Relaxed structures from a DFT study of the fcc Ir(111) / 12.1 B atoms per nm² / fcc Ir(111) junction

They can include metastable forms and reference structures, such as a clean host or a free molecule. Learned potentials proposed many of the starting structures, and made any amorphous part.

One of the parted halves (B6Ir54), relaxed in r2SCAN with the first 18 atoms held:
60
Lattice="8.1564 0 0 -4.0782 7.0637 0 0 0 34" pbc="T T F"
Ir 1.359 0.785 25.028
Ir 4.078 0.785 25.028
Ir 6.797 0.785 25.028
Ir 0 3.139 25.028
Ir 2.719 3.139 25.028
Ir 5.437 3.139 25.028
Ir -1.36 5.494 25.028
Ir 1.359 5.494 25.028
Ir 4.078 5.494 25.028
Ir 0 1.569 27.248
Ir 2.719 1.569 27.248
Ir 5.437 1.569 27.248
Ir -1.36 3.924 27.248
Ir 1.359 3.924 27.248
Ir 4.078 3.924 27.248
Ir -2.719 6.278 27.248
Ir 0 6.278 27.248
Ir 2.719 6.278 27.248
Ir 1.349 0.787 15.481
Ir 4.077 0.772 15.482
Ir 6.798 0.784 15.478
Ir -0.001 3.127 15.482
Ir 2.72 3.138 15.478
Ir 5.428 3.142 15.481
Ir -1.358 5.493 15.479
Ir 1.35 5.497 15.482
Ir 4.077 5.481 15.482
B 2.717 1.568 16.861
B 5.437 1.568 16.862
B -1.361 3.923 16.861
B 1.358 3.922 16.861
B -2.72 6.277 16.861
B 2.719 6.277 16.861
Ir 1.331 0.798 18.36
Ir 4.075 0.753 18.36
Ir 6.822 0.798 18.362
Ir -0.003 3.108 18.36
Ir 2.743 3.153 18.362
Ir 5.409 3.152 18.36
Ir -1.335 5.508 18.362
Ir 1.331 5.507 18.359
Ir 4.075 5.462 18.36
Ir -0.004 1.567 20.623
Ir 2.715 1.567 20.615
Ir 5.433 1.567 20.616
Ir -1.364 3.922 20.615
Ir 1.355 3.922 20.615
Ir 4.074 3.922 20.624
Ir -2.723 6.276 20.615
Ir -0.004 6.277 20.624
Ir 2.714 6.276 20.615
Ir 2.716 0 22.823
Ir 5.437 -0.001 22.824
Ir 1.358 2.354 22.823
Ir 4.076 2.352 22.823
Ir 6.794 2.354 22.823
Ir -0.002 4.706 22.823
Ir 2.716 4.709 22.823
Ir 5.437 4.708 22.823
Ir 4.076 7.061 22.823

One of the parted halves (B2Ir36), relaxed in r2SCAN with the first 18 atoms held:
38
Lattice="8.1564 0 0 -4.0782 7.0637 0 0 0 34" pbc="T T F"
Ir 0 1.57 6.5
Ir 2.719 1.57 6.5
Ir 5.438 1.57 6.5
Ir -1.359 3.924 6.5
Ir 1.359 3.924 6.5
Ir 4.078 3.924 6.5
Ir -2.719 6.279 6.5
Ir 0 6.279 6.5
Ir 2.719 6.279 6.5
Ir 1.359 0.785 8.72
Ir 4.078 0.785 8.72
Ir 6.797 0.785 8.72
Ir 0 3.139 8.72
Ir 2.719 3.139 8.72
Ir 5.438 3.139 8.72
Ir -1.359 5.494 8.72
Ir 1.359 5.494 8.72
Ir 4.078 5.494 8.72
Ir -1.359 2.367 10.907
Ir 1.358 2.354 10.888
Ir 4.077 2.367 10.908
Ir -0.012 4.701 10.908
Ir 2.729 4.702 10.908
Ir 5.436 4.709 10.897
Ir -4.067 7.059 10.907
Ir -1.373 7.058 10.908
Ir 1.357 7.062 10.893
Ir 5.437 1.534 13.085
Ir -1.31 3.894 13.138
Ir 4.025 3.894 13.137
Ir -2.72 6.337 13.138
Ir 0.027 6.294 13.084
Ir 2.687 6.296 13.085
Ir -0.083 1.522 13.155
Ir 2.795 1.524 13.156
Ir 1.358 4.013 13.156
B 1.356 2.353 14.285
B 5.437 4.708 14.288

One of the parted halves (B5Ir54), relaxed in r2SCAN with the first 18 atoms held:
59
Lattice="8.1564 0 0 -4.0782 7.0637 0 0 0 34" pbc="T T F"
Ir 1.359 0.785 25.028
Ir 4.078 0.785 25.028
Ir 6.797 0.785 25.028
Ir 0 3.139 25.028
Ir 2.719 3.139 25.028
Ir 5.437 3.139 25.028
Ir -1.36 5.494 25.028
Ir 1.359 5.494 25.028
Ir 4.078 5.494 25.028
Ir 0 1.569 27.248
Ir 2.719 1.569 27.248
Ir 5.437 1.569 27.248
Ir -1.36 3.924 27.248
Ir 1.359 3.924 27.248
Ir 4.078 3.924 27.248
Ir -2.719 6.278 27.248
Ir 0 6.278 27.248
Ir 2.719 6.278 27.248
Ir 4.078 0.782 15.467
Ir -0.002 3.067 15.515
Ir 2.746 3.147 15.533
Ir 5.4 3.155 15.532
Ir -1.437 5.515 15.529
Ir 1.426 5.511 15.524
Ir 1.305 0.736 15.664
Ir 6.848 0.726 15.663
Ir 4.074 5.487 15.879
B 2.706 1.567 16.909
B 5.449 1.57 16.903
B -1.366 3.918 16.876
B 1.358 3.918 16.878
B -0.003 6.256 16.863
Ir -0.003 3.093 18.342
Ir 1.313 0.756 18.371
Ir 4.075 0.774 18.399
Ir 6.837 0.757 18.368
Ir 2.739 3.159 18.38
Ir 5.41 3.156 18.378
Ir -1.393 5.503 18.362
Ir 1.388 5.504 18.36
Ir 4.074 5.501 18.371
Ir -0.004 1.566 20.59
Ir 2.707 1.567 20.629
Ir 5.441 1.568 20.629
Ir -1.356 3.921 20.613
Ir 1.348 3.922 20.612
Ir 4.074 3.936 20.614
Ir -2.729 6.276 20.597
Ir -0.004 6.267 20.631
Ir 2.721 6.277 20.597
Ir 2.72 0.001 22.827
Ir 5.432 0.002 22.827
Ir 8.154 0 22.829
Ir 1.357 2.355 22.826
Ir 4.076 2.352 22.829
Ir 6.795 2.355 22.826
Ir -0.002 4.707 22.828
Ir 2.715 4.707 22.826
Ir 5.437 4.706 22.825
